Relaxed point defects in CoNi3Si4 (Pm)

Each is one defect in a periodic cell, named by the atoms that it adds and removes. Nearby atoms may have rearranged, and its site needn't be the most stable one. Unless it was free, the lattice is the bulk crystal's, which may come from another functional.

Sb in place of one Co atom (Co7Ni24SbSi32), relaxed in r2SCAN:
64
Lattice="-5.1056 6.5166 -5.6537 -5.1056 -6.5166 -5.6537 -5.1371 -6.5166 5.6553" pbc="T T T"
Ni -10.155 -1.632 -7.798
Si -8.61 -3.219 -7.204
Si -8.554 0 -7.139
Si -6.824 -4.676 -6.384
Si -11.768 -4.874 -6.258
Si -6.655 -1.595 -6.265
Si -6.655 1.595 -6.265
Co -10.224 -3.257 -5.657
Co -5.125 -3.221 -5.654
Co -5.125 3.221 -5.654
Ni -12.764 -6.517 -5.015
Ni -7.631 -6.517 -5.008
Ni -12.767 -3.231 -4.977
Ni -7.694 -3.202 -4.975
Ni -7.68 0 -4.963
Ni -7.694 3.202 -4.975
Si -9.287 -4.888 -4.4
Si -9.321 -1.622 -4.387
Si -4.181 -1.607 -4.366
Si -4.181 1.607 -4.366
Si -4.096 -4.66 -4.215
Si -4.096 4.66 -4.215
Si -11.058 -6.517 -3.528
Si -11.077 -3.272 -3.494
Si -5.974 -3.236 -3.49
Si -5.997 0 -3.484
Si -5.974 3.236 -3.49
Si -6.236 -6.517 -3.141
Ni -7.613 -1.737 -2.855
Ni -7.613 1.737 -2.855
Ni -7.641 -8.252 -2.829
Ni -12.673 -8.101 -2.804
Ni -12.673 -4.933 -2.804
Ni -7.641 -4.781 -2.829
Ni -10.157 -8.127 -2.172
Ni -10.157 -4.906 -2.172
Ni -10.176 -1.621 -2.164
Ni -5.038 -1.601 -2.161
Ni -5.038 1.601 -2.161
Ni -5.05 -4.885 -2.144
Si -8.315 0 -1.73
Si -8.611 -9.781 -1.467
Si -8.569 -6.517 -1.541
Si -8.611 -3.252 -1.467
Si -3.505 -3.298 -1.55
Si -3.429 0 -1.516
Si -1.718 -1.841 -0.731
Si -6.689 -8.145 -0.614
Si -6.689 -4.888 -0.614
Si -6.663 -1.643 -0.604
Co -10.228 -6.517 -0.003
Co -5.132 -6.517 -0.016
Co -5.119 -3.26 -0.003
Sb -10.215 0 -0.003
Co -5.095 0 -0.008
Ni -7.693 -6.517 0.651
Ni -7.662 -3.285 0.677
Si -4.216 -4.895 1.267
Si -4.181 -1.629 1.253
Si -6.007 -6.517 2.13
Si -5.971 -3.245 2.16
Ni -7.614 -8.148 2.795
Ni -7.614 -4.885 2.795
Ni -5.07 -4.895 3.49

Sb in place of one Ni atom (Co8Ni23SbSi32), relaxed in r2SCAN:
64
Lattice="-5.1056 6.5166 -5.6537 -5.1056 -6.5166 -5.6537 -5.1371 -6.5166 5.6553" pbc="T T T"
Ni -10.18 -1.646 -7.8
Si -8.564 -3.29 -7.158
Si -8.62 -0.225 -7.035
Si -11.775 -4.885 -6.303
Si -6.619 -4.885 -6.256
Si -6.706 -1.636 -6.288
Si -6.372 1.632 -5.936
Co -10.23 -3.246 -5.674
Ni -12.774 -6.514 -4.981
Ni -7.679 -6.485 -4.984
Ni -12.774 -3.257 -4.981
Ni -7.68 -3.285 -4.985
Ni -7.662 0.032 -4.96
Ni -7.662 3.231 -4.958
Si -4.396 -4.885 -4.617
Si -9.322 -4.885 -4.389
Si -9.248 -1.579 -4.416
Si -4.187 1.631 -4.423
Si -4.127 -1.634 -4.295
Si -4.126 4.896 -4.295
Si -10.963 -6.683 -3.571
Si -10.961 -3.086 -3.572
Si -5.998 -6.538 -3.483
Si -5.999 -3.234 -3.483
Si -5.975 -0.007 -3.478
Si -5.974 3.27 -3.477
Ni -12.69 -8.221 -2.827
Ni -7.615 -8.144 -2.828
Sb -12.769 -4.883 -2.806
Ni -7.635 -4.885 -2.839
Ni -7.614 -1.628 -2.829
Ni -7.598 1.632 -2.827
Ni -10.149 -8.191 -2.166
Ni -10.213 -4.884 -2.187
Ni -5.077 -4.886 -2.215
Ni -10.148 -1.578 -2.166
Ni -5.04 1.631 -2.186
Ni -5.075 -1.609 -2.147
Si -8.559 -9.773 -1.512
Si -8.591 -6.516 -1.528
Si -8.591 -3.254 -1.528
Si -8.557 0.002 -1.512
Si -3.459 0.034 -1.504
Si -3.515 -3.027 -1.378
Si -6.718 -4.886 -0.668
Si -6.701 -8.12 -0.61
Si -6.702 -1.651 -0.611
Si -1.601 -1.617 -0.634
Co -10.237 -9.63 -0.014
Co -10.218 -6.663 0.006
Co -5.158 -6.474 0.014
Co -5.159 -3.297 0.016
Co -10.218 -3.107 0.006
Co -10.237 -0.141 -0.013
Co -5.124 -0.008 -0.02
Ni -7.693 -6.479 0.661
Ni -7.693 -3.292 0.661
Si -4.143 -1.675 1.239
Si -4.193 -4.885 1.3
Si -5.992 -6.479 2.162
Si -5.993 -3.294 2.164
Ni -7.585 -8.065 2.827
Ni -7.633 -4.887 2.821
Ni -5.047 -4.887 3.509

Sb in place of one Si atom (Co8Ni24SbSi31), relaxed in r2SCAN:
64
Lattice="-5.1056 6.5166 -5.6537 -5.1056 -6.5166 -5.6537 -5.1371 -6.5166 5.6553" pbc="T T T"
Ni -10.167 -1.655 -7.802
Si -8.557 -3.268 -7.175
Si -8.643 -0.04 -7.193
Si -11.786 -4.887 -6.3
Si -6.69 -1.644 -6.298
Si -6.627 -4.887 -6.246
Sb -6.632 1.629 -6.229
Co -10.224 -3.275 -5.673
Ni -12.798 -6.485 -4.993
Ni -7.667 -6.522 -4.991
Ni -12.798 -3.29 -4.993
Ni -7.667 -3.253 -4.991
Ni -7.727 -0.114 -4.925
Si -9.26 -4.887 -4.41
Si -4.229 -4.887 -4.423
Si -9.33 -1.664 -4.36
Si -4.161 1.629 -4.405
Si -4.136 -1.663 -4.31
Si -4.136 4.921 -4.31
Si -11.102 -6.486 -3.52
Si -5.987 -6.533 -3.486
Si -11.102 -3.289 -3.52
Si -5.987 -3.242 -3.486
Si -5.986 -0.013 -3.487
Si -5.986 3.272 -3.487
Ni -12.798 -4.887 -2.883
Ni -12.705 -8.128 -2.816
Ni -7.617 -8.142 -2.818
Ni -7.583 -4.887 -2.814
Ni -7.617 -1.633 -2.818
Ni -7.623 1.629 -2.833
Ni -10.163 -8.119 -2.174
Ni -10.058 -4.887 -2.244
Ni -5.069 -4.887 -2.175
Ni -10.163 -1.656 -2.174
Ni -5.044 1.629 -2.194
Ni -5.062 -1.603 -2.148
Si -8.591 -9.771 -1.518
Si -8.542 -6.533 -1.499
Si -8.542 -3.242 -1.499
Si -3.537 -3.219 -1.539
Si -8.591 -0.004 -1.518
Si -3.451 0.01 -1.522
Si -6.69 -8.168 -0.604
Si -6.669 -4.887 -0.595
Si -6.69 -1.607 -0.604
Si -1.584 -1.614 -0.645
Co -10.241 -9.707 0.001
Co -10.176 -6.658 0.027
Co -5.139 -6.533 0.014
Co -5.139 -3.242 0.014
Co -10.176 -3.117 0.027
Co -10.241 -0.068 0.001
Co -5.119 0.017 -0.019
Ni -7.67 -6.523 0.678
Ni -7.67 -3.252 0.678
Ni -2.622 -3.144 0.728
Si -4.205 -4.887 1.28
Si -4.224 -1.594 1.293
Si -5.991 -6.521 2.179
Si -5.991 -3.254 2.179
Ni -7.599 -8.164 2.838
Ni -7.62 -4.887 2.83
Ni -5.064 -4.887 3.496

Ag in place of one Co atom (AgCo7Ni24Si32), relaxed in r2SCAN:
64
Lattice="-5.1056 6.5166 -5.6537 -5.1056 -6.5166 -5.6537 -5.1371 -6.5166 5.6553" pbc="T T T"
Ni -10.149 -1.613 -7.793
Si -8.587 -3.232 -7.174
Si -8.538 0.002 -7.142
Si -11.773 -4.884 -6.27
Si -6.773 -4.782 -6.344
Si -6.633 -1.629 -6.243
Si -6.636 1.634 -6.244
Co -10.226 -3.248 -5.654
Co -10.214 -6.512 -5.649
Co -5.104 -3.311 -5.644
Co -5.103 3.312 -5.643
Ni -12.763 -6.515 -4.977
Ni -7.679 -6.515 -4.996
Ni -12.774 -3.253 -4.979
Ni -7.681 -3.236 -4.977
Ni -7.66 0.002 -4.972
Si -9.297 -4.878 -4.38
Si -9.297 -1.619 -4.383
Si -4.188 -1.639 -4.392
Si -4.186 1.645 -4.388
Si -4.092 -4.802 -4.258
Si -4.093 4.806 -4.258
Si -11.07 -6.513 -3.487
Si -5.969 -3.279 -3.491
Si -11.083 -3.249 -3.492
Si -5.974 0.003 -3.491
Si -5.97 3.283 -3.49
Si -6.122 -6.514 -3.322
Ni -7.589 -1.697 -2.853
Ni -7.59 1.701 -2.853
Ni -7.639 -8.201 -2.814
Ni -12.671 -8.138 -2.786
Ni -12.672 -4.891 -2.786
Ni -7.638 -4.827 -2.814
Ni -10.156 -8.148 -2.157
Ni -10.156 -4.879 -2.156
Ni -10.168 -1.613 -2.189
Ni -5.042 -1.627 -2.175
Ni -5.042 1.632 -2.175
Ni -5.043 -4.899 -2.14
Si -8.429 0.001 -1.664
Si -8.597 -9.796 -1.485
Si -8.579 -6.514 -1.524
Si -3.482 -3.28 -1.52
Si -8.596 -3.233 -1.483
Si -3.455 0.002 -1.524
Si -1.667 -1.731 -0.692
Si -6.689 -8.141 -0.609
Si -6.689 -4.888 -0.609
Si -6.665 -1.628 -0.616
Co -10.23 -6.511 0.002
Co -5.118 -6.513 -0.007
Co -5.121 -3.267 0
Ag -10.232 0.001 -0.049
Ni -7.699 -6.515 0.661
Ni -7.668 -3.258 0.676
Ni -2.576 -3.275 0.677
Si -4.191 -4.894 1.273
Si -4.194 -1.632 1.271
Si -6.01 -6.515 2.141
Si -5.976 -3.263 2.163
Ni -7.636 -8.156 2.804
Ni -7.635 -4.873 2.804
Ni -5.063 -4.901 3.466

Ag in place of one Ni atom (AgCo8Ni23Si32), relaxed in r2SCAN:
64
Lattice="-5.1056 6.5166 -5.6537 -5.1056 -6.5166 -5.6537 -5.1371 -6.5166 5.6553" pbc="T T T"
Ni -10.171 -1.633 -7.809
Si -8.557 -3.256 -7.179
Si -8.629 -0.083 -7.078
Si -11.752 -4.887 -6.282
Si -6.627 -4.887 -6.257
Si -6.706 -1.608 -6.286
Si -6.5 1.629 -6.112
Co -10.215 -3.213 -5.672
Ni -12.787 -6.505 -5.013
Ni -7.672 -6.504 -4.997
Ni -12.787 -3.27 -5.013
Ni -7.672 -3.271 -4.997
Ni -7.673 0.032 -4.96
Ni -7.673 3.227 -4.96
Si -4.3 -4.887 -4.541
Si -9.306 -4.887 -4.411
Si -9.263 -1.611 -4.364
Si -4.19 1.629 -4.417
Si -4.144 -1.644 -4.32
Si -4.144 4.902 -4.32
Si -11.019 -6.587 -3.543
Si -5.99 -6.521 -3.495
Si -5.99 -3.254 -3.495
Si -11.019 -3.188 -3.543
Si -5.975 -0.001 -3.483
Si -5.975 3.259 -3.483
Ag -12.744 -4.887 -2.862
Ni -12.717 -8.118 -2.816
Ni -7.604 -8.15 -2.826
Ni -7.62 -4.887 -2.827
Ni -7.604 -1.625 -2.826
Ni -7.615 1.629 -2.828
Ni -10.159 -8.155 -2.162
Ni -10.153 -4.887 -2.176
Ni -5.07 -4.887 -2.169
Ni -10.159 -1.62 -2.162
Ni -5.066 -1.626 -2.155
Ni -5.034 1.629 -2.18
Si -8.582 -9.777 -1.52
Si -8.578 -6.52 -1.512
Si -8.578 -3.255 -1.512
Si -8.582 0.002 -1.52
Si -3.451 -0.002 -1.525
Si -3.523 -3.175 -1.424
Si -6.715 -8.144 -0.621
Si -6.678 -4.887 -0.61
Si -1.6 -1.65 -0.632
Si -6.715 -1.631 -0.621
Co -10.252 -9.667 -0.018
Co -10.222 -6.617 0.011
Co -5.157 -6.548 0.028
Co -10.222 -3.158 0.011
Co -5.157 -3.227 0.028
Co -10.252 -0.108 -0.018
Co -5.11 -0.045 -0.018
Ni -7.693 -6.504 0.674
Ni -7.693 -3.271 0.674
Si -4.224 -4.887 1.277
Si -4.158 -1.648 1.289
Si -6.013 -6.516 2.181
Si -6.013 -3.259 2.181
Ni -7.611 -8.174 2.838
Ni -7.635 -4.887 2.827
Ni -5.067 -4.887 3.494

Ag in place of one Si atom (AgCo8Ni24Si31), relaxed in r2SCAN:
64
Lattice="-5.1056 6.5166 -5.6537 -5.1056 -6.5166 -5.6537 -5.1371 -6.5166 5.6553" pbc="T T T"
Co -10.2 0 -11.271
Ni -10.236 -1.776 -7.864
Ag -8.548 0 -7.295
Si -8.557 -3.211 -7.153
Si -6.69 -1.599 -6.317
Si -6.69 1.599 -6.317
Si -11.778 -4.865 -6.238
Si -6.66 -4.884 -6.241
Co -5.115 -3.23 -5.663
Co -5.115 3.23 -5.663
Co -10.221 -3.201 -5.643
Co -5.107 0 -5.64
Ni -12.79 -6.517 -4.974
Ni -7.658 -6.517 -4.972
Ni -7.689 -3.23 -4.992
Ni -7.689 3.23 -4.992
Ni -7.612 0 -4.892
Si -9.307 -4.88 -4.396
Si -4.17 -4.853 -4.353
Si -9.275 -1.571 -4.355
Si -4.181 -1.625 -4.357
Si -4.181 1.625 -4.357
Si -4.17 4.853 -4.353
Si -11.126 -6.517 -3.48
Si -11.046 -3.188 -3.519
Si -6.012 -3.213 -3.533
Si -6.012 3.213 -3.533
Si -5.937 -6.517 -3.427
Si -5.951 0 -3.44
Ni -12.614 -8.35 -2.954
Ni -12.614 -4.684 -2.954
Ni -7.638 -8.143 -2.841
Ni -7.638 -4.891 -2.841
Ni -7.608 -1.621 -2.792
Ni -7.608 1.621 -2.792
Ni -10.156 -8.157 -2.183
Ni -10.156 -4.876 -2.183
Ni -5.13 -4.741 -2.211
Ni -5.041 -1.663 -2.142
Ni -10.162 -1.608 -2.131
Ni -5.041 1.663 -2.142
Si -8.581 -9.769 -1.505
Si -8.611 -6.517 -1.525
Si -8.581 -3.264 -1.505
Si -3.452 -3.306 -1.499
Si -8.575 0 -1.471
Si -3.458 0 -1.502
Si -6.701 -8.114 -0.646
Si -6.701 -4.92 -0.646
Si -6.673 -1.652 -0.584
Si -1.554 -1.632 -0.588
Co -5.115 -3.316 0.01
Co -5.12 0 -0.001
Co -5.215 -6.517 0.112
Ni -7.681 -9.714 0.64
Ni -7.681 -3.319 0.64
Ni -7.727 -6.517 0.672
Si -4.169 -4.946 1.299
Si -4.202 -1.637 1.257
Si -5.94 -3.328 2.135
Si -6.039 -6.517 2.198
Ni -7.627 -8.174 2.853
Ni -7.627 -4.86 2.853
Ni -5.056 -4.909 3.522

Al in place of one Co atom (AlCo7Ni24Si32), relaxed in r2SCAN:
64
Lattice="-5.1056 6.5166 -5.6537 -5.1056 -6.5166 -5.6537 -5.1371 -6.5166 5.6553" pbc="T T T"
Ni -10.149 -1.622 -7.777
Si -8.594 -3.225 -7.182
Si -8.546 0.002 -7.124
Si -6.797 -4.744 -6.357
Si -11.772 -4.884 -6.269
Si -6.626 -1.623 -6.242
Si -6.629 1.629 -6.244
Co -10.204 -6.514 -5.649
Co -10.224 -3.263 -5.646
Co -5.102 -3.332 -5.644
Co -5.102 3.333 -5.643
Ni -12.815 -6.515 -5.015
Ni -7.608 -6.515 -5.044
Ni -12.778 -3.264 -4.974
Ni -7.68 -3.22 -4.969
Ni -7.664 0.002 -4.965
Ni -7.68 3.226 -4.969
Si -9.28 -4.89 -4.381
Si -9.31 -1.623 -4.375
Si -4.188 -1.649 -4.395
Si -4.185 1.653 -4.392
Si -4.119 -4.822 -4.245
Si -4.118 4.825 -4.248
Si -11.079 -6.514 -3.509
Si -11.078 -3.255 -3.483
Si -5.969 -3.265 -3.479
Si -5.971 0.003 -3.496
Si -5.97 3.269 -3.479
Si -6.052 -6.514 -3.365
Ni -7.595 -1.691 -2.853
Ni -7.596 1.696 -2.854
Ni -7.62 -8.186 -2.818
Ni -12.68 -8.119 -2.791
Ni -12.681 -4.91 -2.791
Ni -7.62 -4.844 -2.818
Ni -10.151 -8.139 -2.158
Ni -10.151 -4.889 -2.158
Ni -5.038 -1.614 -2.171
Ni -5.038 1.619 -2.17
Ni -5.044 -4.89 -2.122
Ni -10.173 -1.572 -2.149
Si -8.409 0.002 -1.654
Si -8.597 -9.792 -1.49
Si -8.569 -6.514 -1.521
Si -3.49 -3.286 -1.528
Si -8.596 -3.237 -1.49
Si -3.448 0.002 -1.536
Si -1.69 -1.769 -0.703
Si -6.69 -8.146 -0.601
Si -6.69 -4.883 -0.601
Si -6.666 -1.628 -0.615
Co -10.225 -6.511 0.003
Co -5.126 -6.515 0.005
Co -5.119 -3.25 0.008
Ni -7.704 -6.515 0.662
Ni -7.671 -3.249 0.681
Si -4.204 -4.89 1.278
Si -4.175 -1.621 1.272
Si -6.023 -6.516 2.141
Si -5.972 -3.257 2.172
Ni -7.63 -8.162 2.798
Ni -7.629 -4.867 2.798
Ni -5.068 -4.942 3.505
Al -5.173 -6.514 5.551

Al in place of one Ni atom (AlCo8Ni23Si32), relaxed in r2SCAN:
64
Lattice="-5.1056 6.5166 -5.6537 -5.1056 -6.5166 -5.6537 -5.1371 -6.5166 5.6553" pbc="T T T"
Ni -10.166 -1.633 -7.802
Si -8.558 -3.257 -7.174
Si -8.603 -0.078 -7.07
Si -11.755 -4.887 -6.288
Si -6.628 -4.887 -6.258
Si -6.704 -1.622 -6.278
Si -6.564 1.629 -6.134
Co -10.219 -3.228 -5.671
Ni -12.784 -6.47 -4.97
Ni -7.674 -6.498 -4.989
Ni -12.784 -3.305 -4.97
Ni -7.674 -3.277 -4.989
Ni -7.673 0.014 -4.945
Ni -7.673 3.244 -4.945
Si -4.317 -4.887 -4.536
Si -9.311 -4.887 -4.408
Si -9.263 -1.602 -4.381
Si -4.203 1.629 -4.418
Si -4.143 -1.636 -4.324
Si -4.143 4.894 -4.324
Si -11.004 -6.626 -3.547
Si -5.986 -6.528 -3.489
Si -5.986 -3.247 -3.489
Si -11.004 -3.149 -3.547
Si -5.974 -0.004 -3.478
Si -5.974 3.262 -3.478
Al -12.711 -4.887 -2.897
Ni -12.716 -8.124 -2.817
Ni -7.609 -8.139 -2.819
Ni -7.627 -4.887 -2.83
Ni -7.609 -1.636 -2.819
Ni -7.608 1.629 -2.818
Ni -10.161 -8.177 -2.161
Ni -10.233 -4.887 -2.21
Ni -5.004 -4.887 -2.21
Ni -10.161 -1.598 -2.161
Ni -5.032 1.629 -2.18
Ni -5.06 -1.625 -2.148
Si -8.569 -9.774 -1.508
Si -8.598 -6.513 -1.521
Si -8.598 -3.262 -1.521
Si -8.569 -0.001 -1.508
Si -3.452 -0.001 -1.521
Si -3.497 -3.18 -1.417
Si -6.679 -4.887 -0.651
Si -6.709 -8.141 -0.61
Si -6.709 -1.634 -0.61
Si -1.599 -1.637 -0.625
Co -10.247 -9.668 -0.014
Co -10.234 -6.609 0.006
Co -5.153 -6.517 0.02
Co -5.153 -3.258 0.02
Co -10.234 -3.166 0.006
Co -10.247 -0.107 -0.014
Co -5.114 -0.03 -0.017
Ni -7.697 -6.489 0.663
Ni -7.697 -3.286 0.663
Si -4.208 -4.887 1.296
Si -4.158 -1.656 1.273
Si -6.015 -6.502 2.173
Si -6.015 -3.272 2.173
Ni -7.611 -8.168 2.836
Ni -7.64 -4.887 2.825
Ni -5.061 -4.887 3.5

Al in place of one Si atom (AlCo8Ni24Si31), relaxed in r2SCAN:
64
Lattice="-5.1056 6.5166 -5.6537 -5.1056 -6.5166 -5.6537 -5.1371 -6.5166 5.6553" pbc="T T T"
Ni -10.148 -1.629 -7.809
Si -8.57 -3.271 -7.168
Si -8.564 -0.001 -7.155
Si -11.788 -4.887 -6.292
Si -6.643 -4.887 -6.265
Si -6.681 -1.623 -6.296
Al -6.66 1.629 -6.188
Co -10.23 -6.499 -5.656
Co -10.23 -3.276 -5.656
Co -10.227 -0.014 -5.647
Ni -12.793 -6.504 -4.994
Ni -7.671 -6.526 -4.993
Ni -12.793 -3.271 -4.994
Ni -7.671 -3.249 -4.993
Ni -7.709 -0.1 -4.951
Si -9.285 -4.887 -4.37
Si -4.196 -4.887 -4.402
Si -9.327 -1.66 -4.356
Si -4.205 1.629 -4.43
Si -4.152 -1.646 -4.338
Si -4.152 4.904 -4.338
Si -11.116 -6.49 -3.479
Si -5.979 -6.521 -3.494
Si -11.116 -3.285 -3.479
Si -5.979 -3.254 -3.494
Si -5.984 -0.015 -3.511
Si -5.984 3.273 -3.511
Ni -12.72 -8.154 -2.822
Ni -7.612 -8.126 -2.815
Ni -12.76 -4.887 -2.846
Ni -7.595 -4.887 -2.823
Ni -7.612 -1.649 -2.815
Ni -7.606 1.629 -2.841
Ni -10.167 -8.135 -2.172
Ni -10.135 -4.887 -2.179
Ni -5.046 -4.887 -2.175
Ni -10.167 -1.64 -2.172
Ni -5.043 -1.63 -2.155
Ni -5.054 1.629 -2.192
Si -8.582 -9.769 -1.52
Si -8.577 -6.509 -1.499
Si -8.577 -3.266 -1.499
Si -3.458 -3.257 -1.502
Si -8.582 -0.006 -1.52
Si -3.465 0.012 -1.515
Si -6.684 -8.148 -0.615
Si -6.661 -4.887 -0.609
Si -6.684 -1.627 -0.615
Si -1.576 -1.635 -0.642
Co -10.239 -9.734 -0.003
Co -10.21 -6.616 0.018
Co -10.21 -3.159 0.018
Co -5.122 -3.245 0.006
Co -10.239 -0.041 -0.003
Ni -7.679 -6.51 0.671
Ni -7.679 -3.265 0.671
Ni -2.604 -3.158 0.703
Si -4.164 -4.887 1.255
Si -4.222 -1.599 1.297
Si -5.989 -6.51 2.162
Si -5.989 -3.265 2.162
Ni -7.615 -8.138 2.832
Ni -7.638 -4.887 2.82
Ni -5.056 -4.887 3.485

Bi in place of one Co atom (BiCo7Ni24Si32), relaxed in r2SCAN:
64
Lattice="-5.1056 6.5166 -5.6537 -5.1056 -6.5166 -5.6537 -5.1371 -6.5166 5.6553" pbc="T T T"
Ni -10.154 -1.609 -7.801
Si -8.622 -3.208 -7.215
Si -8.537 0 -7.132
Si -6.856 -4.653 -6.408
Si -11.761 -4.868 -6.253
Si -6.643 -1.605 -6.252
Si -6.643 1.605 -6.252
Co -5.125 -3.259 -5.651
Co -10.225 -3.241 -5.663
Co -5.125 3.259 -5.651
Ni -12.727 -6.517 -4.996
Ni -7.683 -6.517 -4.987
Ni -7.699 -3.2 -4.975
Ni -7.673 0 -4.96
Ni -7.699 3.2 -4.975
Si -9.299 -4.877 -4.404
Si -9.316 -1.616 -4.391
Si -4.191 -1.614 -4.377
Si -4.191 1.614 -4.377
Si -4.049 -4.618 -4.179
Si -4.049 4.618 -4.179
Si -11.037 -6.517 -3.508
Si -11.076 -3.264 -3.5
Si -5.974 -3.252 -3.488
Si -5.989 0 -3.487
Si -5.974 3.252 -3.488
Si -6.318 -6.517 -3.08
Ni -7.605 -1.751 -2.865
Ni -7.605 1.751 -2.865
Ni -7.661 -8.276 -2.829
Ni -12.646 -8.098 -2.787
Ni -12.646 -4.936 -2.787
Ni -7.661 -4.758 -2.829
Ni -10.154 -8.149 -2.165
Ni -10.154 -4.884 -2.165
Ni -10.178 -1.634 -2.186
Ni -5.039 -1.603 -2.166
Ni -5.039 1.603 -2.166
Ni -5.048 -4.908 -2.148
Si -8.266 0 -1.76
Si -3.517 -3.309 -1.561
Si -8.608 -9.797 -1.459
Si -8.586 -6.517 -1.549
Si -8.608 -3.236 -1.459
Si -3.434 0 -1.509
Si -1.751 -1.864 -0.754
Si -6.693 -8.134 -0.623
Si -6.693 -4.9 -0.623
Si -6.656 -1.649 -0.599
Co -10.23 -6.517 -0.005
Co -5.129 -6.517 -0.024
Co -5.12 -3.275 -0.01
Bi -10.221 0 0
Co -5.102 0 -0.003
Ni -7.701 -6.517 0.647
Ni -7.651 -9.727 0.672
Ni -7.651 -3.306 0.672
Si -4.194 -1.64 1.249
Si -4.211 -4.9 1.263
Si -6.009 -6.517 2.121
Si -5.97 -3.252 2.153
Ni -7.621 -8.139 2.782
Ni -7.621 -4.894 2.782
Ni -5.072 -4.882 3.468

Bi in place of one Ni atom (BiCo8Ni23Si32), relaxed in r2SCAN:
64
Lattice="-5.1056 6.5166 -5.6537 -5.1056 -6.5166 -5.6537 -5.1371 -6.5166 5.6553" pbc="T T T"
Bi -7.641 1.629 -8.458
Ni -10.199 -1.666 -7.805
Si -8.561 -3.288 -7.166
Si -8.659 -0.281 -7.005
Si -11.779 -4.887 -6.31
Si -6.631 -4.887 -6.26
Si -6.709 -1.628 -6.289
Si -6.32 1.629 -5.903
Co -10.229 -3.252 -5.682
Ni -12.776 -6.533 -5.002
Ni -7.683 -6.491 -4.99
Ni -7.683 -3.284 -4.99
Ni -7.666 0.051 -4.964
Ni -7.666 3.207 -4.964
Si -4.442 -4.887 -4.653
Si -9.32 -4.887 -4.388
Si -9.241 -1.571 -4.425
Si -4.172 1.629 -4.423
Si -4.134 -1.641 -4.29
Si -4.134 4.9 -4.29
Si -10.936 -6.703 -3.586
Si -10.936 -3.072 -3.586
Si -6.009 -6.544 -3.483
Si -6.009 -3.23 -3.483
Si -5.978 0.001 -3.485
Si -5.978 3.257 -3.485
Ni -12.69 -8.202 -2.829
Ni -7.619 -8.159 -2.836
Ni -7.634 -4.887 -2.837
Ni -7.619 -1.616 -2.836
Ni -7.605 1.629 -2.833
Ni -10.146 -8.197 -2.165
Ni -10.163 -4.887 -2.175
Ni -5.125 -4.887 -2.202
Ni -10.146 -1.578 -2.165
Ni -5.093 -1.593 -2.152
Ni -5.039 1.629 -2.19
Si -8.565 -9.78 -1.516
Si -8.584 -6.529 -1.529
Si -8.584 -3.246 -1.529
Si -8.565 0.005 -1.516
Si -3.456 0.03 -1.513
Si -3.553 -2.977 -1.351
Si -6.741 -4.887 -0.652
Si -6.708 -8.125 -0.615
Si -6.708 -1.65 -0.615
Si -1.603 -1.63 -0.635
Co -10.246 -9.621 -0.019
Co -10.21 -6.675 0.005
Co -5.179 -6.473 0.022
Co -5.179 -3.302 0.022
Co -10.21 -3.1 0.005
Co -10.246 -0.154 -0.019
Co -5.123 -0.006 -0.029
Ni -7.67 -9.758 0.652
Ni -7.698 -6.496 0.667
Ni -7.698 -3.279 0.667
Si -4.136 -1.687 1.228
Si -4.21 -4.887 1.304
Si -6.001 -6.485 2.17
Si -6.001 -3.29 2.17
Ni -7.585 -8.089 2.825
Ni -7.632 -4.887 2.82
Ni -5.056 -4.887 3.511

Bi in place of one Si atom (BiCo8Ni24Si31), relaxed in r2SCAN:
64
Lattice="-5.1056 6.5166 -5.6537 -5.1056 -6.5166 -5.6537 -5.1371 -6.5166 5.6553" pbc="T T T"
Ni -10.174 -1.669 -7.797
Si -8.551 -3.269 -7.177
Si -8.673 -0.054 -7.207
Si -11.795 -4.887 -6.315
Si -6.692 -1.636 -6.302
Si -6.621 -4.887 -6.236
Bi -6.629 1.629 -6.226
Co -10.225 -6.482 -5.68
Co -10.225 -3.293 -5.68
Ni -12.801 -6.48 -5.002
Ni -7.665 -6.535 -4.994
Ni -12.801 -3.295 -5.002
Ni -7.665 -3.24 -4.994
Ni -7.755 -0.157 -4.9
Si -9.236 -4.887 -4.423
Si -4.25 -4.887 -4.447
Si -9.347 -1.682 -4.359
Si -4.147 1.629 -4.404
Si -4.124 -1.673 -4.296
Si -4.124 4.931 -4.296
Si -11.107 -6.465 -3.53
Si -5.986 -6.541 -3.485
Si -11.107 -3.31 -3.53
Si -5.986 -3.234 -3.485
Si -5.991 -0.015 -3.49
Si -5.991 3.273 -3.49
Ni -12.835 -4.887 -2.924
Ni -12.695 -8.119 -2.814
Ni -7.62 -8.134 -2.812
Ni -7.564 -4.887 -2.813
Ni -7.62 -1.641 -2.812
Ni -7.629 1.629 -2.837
Ni -10.015 -4.887 -2.277
Ni -10.161 -8.096 -2.175
Ni -5.074 -4.887 -2.18
Ni -10.161 -1.679 -2.175
Ni -5.042 1.629 -2.199
Ni -5.068 -1.589 -2.144
Si -3.567 -3.204 -1.553
Si -8.598 -9.765 -1.524
Si -8.527 -6.53 -1.49
Si -8.527 -3.245 -1.49
Si -8.598 -0.01 -1.524
Si -3.445 0.011 -1.524
Si -6.689 -8.174 -0.6
Si -6.663 -4.887 -0.587
Si -6.689 -1.601 -0.6
Si -1.586 -1.622 -0.648
Co -10.243 -9.691 -0.002
Co -10.147 -6.693 0.042
Co -5.143 -6.534 0.021
Co -5.143 -3.24 0.021
Co -10.147 -3.082 0.042
Co -10.243 -0.084 -0.002
Ni -7.658 -6.527 0.685
Ni -7.658 -3.248 0.685
Ni -2.649 -3.101 0.754
Si -4.211 -4.887 1.286
Si -4.242 -1.576 1.295
Si -5.986 -6.527 2.191
Si -5.986 -3.248 2.191
Ni -7.59 -8.173 2.839
Ni -7.613 -4.887 2.836
Ni -5.065 -4.887 3.502
